Relaxed crystal structures

ZrH (P42/mmc), relaxed in r2SCAN:
{"group": "P4_2/mmc", "cell": {"a": 3.247, "c": 4.972}, "sites": [["Zr", "2c", 0, 0.5, 0], ["H", "2e", 0, 0, 0.25]]}

Zr9Re4P (P63/mmc), relaxed in r2SCAN:
{"group": "P6_3/mmc", "cell": {"a": 8.592, "c": 8.72}, "sites": [["Zr", "6h", 0.538, 0.076, 0.25], ["Zr", "12k", 0.1962, 0.3924, 0.0481], ["Re", "2a", 0, 0, 0], ["Re", "6h", 0.894, 0.788, 0.25], ["P", "2c", "1/3", "2/3", 0.25]]}
